Relaxed structures from a DFT study of these cases:
- dicarbonyl(cyclopentadienyl)(ethyl)ruthenium adsorbed on TiN(111), with a full layer of O in the places of the next N, and H on one O in three
- the reaction O-H* + RuCpEt(CO)2 → O-RuEt(CO)2* + CpH (RuCpEt(CO)2 = dicarbonyl(cyclopentadienyl)(ethyl)ruthenium) on TiN(111), with a full layer of O in the places of the next N, and H on one O in three
- the reaction O-H* + RuCpEt(CO)2 → O-Ru(C5H5)(CO)2* + C2H6 (RuCpEt(CO)2 = dicarbonyl(cyclopentadienyl)(ethyl)ruthenium) on TiN(111), with a full layer of O in the places of the next N, and H on one O in three

They can include metastable forms and reference structures, such as a clean host or a free molecule. Learned potentials proposed many of the starting structures, and made any amorphous part.

A slab (C7H8N36O26RuTi48), relaxed in r2SCAN+rVV10 with the first 48 atoms held:
126
Lattice="10.3475 0 0 -5.1737 8.9612 0 0 0 32.5" pbc="T T F"
O 1.725 0 6
O 6.898 0 6
O -0.862 1.494 6
O 4.311 1.494 6
O 1.725 2.987 6
O 6.898 2.987 6
O -0.862 4.481 6
O 4.311 4.481 6
O -3.449 5.974 6
O 1.725 5.974 6
O -0.862 7.468 6
O 4.312 7.468 6
Ti 3.449 0 6.95
Ti 8.623 0 6.95
Ti 0.862 1.494 6.95
Ti 6.036 1.494 6.95
Ti -1.725 2.987 6.95
Ti 3.449 2.987 6.95
Ti 0.862 4.481 6.95
Ti 6.036 4.481 6.95
Ti -1.725 5.974 6.95
Ti 3.449 5.974 6.95
Ti -4.311 7.468 6.95
Ti 0.862 7.468 6.95
N 0 0 8.17
N 5.174 0 8.17
N 2.587 1.494 8.17
N 7.761 1.494 8.17
N 0 2.987 8.17
N 5.174 2.987 8.17
N -2.587 4.481 8.17
N 2.587 4.481 8.17
N 0 5.974 8.17
N 5.174 5.974 8.17
N -2.587 7.468 8.17
N 2.587 7.468 8.17
Ti 1.725 0 9.389
Ti 6.898 0 9.389
Ti -0.862 1.494 9.389
Ti 4.311 1.494 9.389
Ti 1.725 2.987 9.389
Ti 6.898 2.987 9.389
Ti -0.862 4.481 9.389
Ti 4.311 4.481 9.389
Ti -3.449 5.974 9.389
Ti 1.725 5.974 9.389
Ti -0.862 7.468 9.389
Ti 4.312 7.468 9.389
N 0.86 1.499 10.61
N 6.037 1.491 10.613
N -1.72 2.987 10.613
N 3.457 2.985 10.612
N 0.861 4.48 10.613
N 6.034 4.474 10.612
N -1.73 5.975 10.614
N 3.447 5.977 10.61
N 0.863 7.467 10.61
N 6.034 7.469 10.611
N -1.726 8.957 10.614
N 3.447 8.96 10.612
Ti -0.001 0.01 11.833
Ti 5.171 0 11.839
Ti 2.581 1.494 11.834
Ti 7.762 1.501 11.826
Ti 5.186 2.969 11.849
Ti 2.59 4.471 11.824
Ti 7.756 4.474 11.848
Ti -0.008 5.979 11.823
Ti 5.178 5.965 11.825
Ti -2.6 7.465 11.841
Ti 0.001 2.992 11.853
Ti 2.584 7.469 11.85
N 4.316 1.506 13.067
N 9.484 1.492 13.07
N 1.707 2.984 13.063
N 6.881 2.987 13.069
N -0.857 4.465 13.065
N 4.308 4.486 13.068
N -3.44 5.987 13.064
N 1.725 5.981 13.06
N -0.856 7.464 13.076
N 4.305 7.458 13.052
N -3.434 8.949 13.063
N 1.721 8.95 13.06
Ti 3.499 0.067 14.249
Ti 0.906 1.419 14.24
Ti 6.079 1.434 14.236
Ti 3.364 2.992 14.235
Ti 8.549 2.971 14.233
Ti 0.904 4.544 14.238
Ti 6.069 4.558 14.24
Ti -1.684 5.898 14.244
Ti 5.962 7.467 14.234
Ti 8.628 0.002 14.259
Ti 3.447 5.973 14.314
Ti 0.853 7.461 14.329
O 0.005 0 15.251
O 2.585 1.493 15.267
O 2.593 4.481 15.265
O 7.756 4.47 15.259
O -0.002 5.973 15.27
O 5.164 5.979 15.274
O 2.584 7.463 15.256
O 0.005 8.952 15.273
O 7.765 1.47 15.399
O -0.003 2.986 15.377
O 5.16 3.004 15.37
O -2.586 7.462 15.379
H -0.026 3.006 16.34
H 5.071 3.081 16.325
H -2.572 7.439 16.341
H 4.168 7.785 16.971
Ru 7.753 1.384 17.616
H 0.429 0.964 17.712
C 5.891 1.312 17.746
C 7.729 3.241 17.829
C 3.943 8.437 17.798
O 4.783 1.255 18.048
C 9.856 0.636 18.172
O 7.732 4.325 18.21
H 2.075 7.546 18.59
C 2.829 8.317 18.65
C 9.202 1.215 19.301
C 8.043 0.441 19.592
H -0.829 2.097 19.837
H 7.35 0.614 20.401
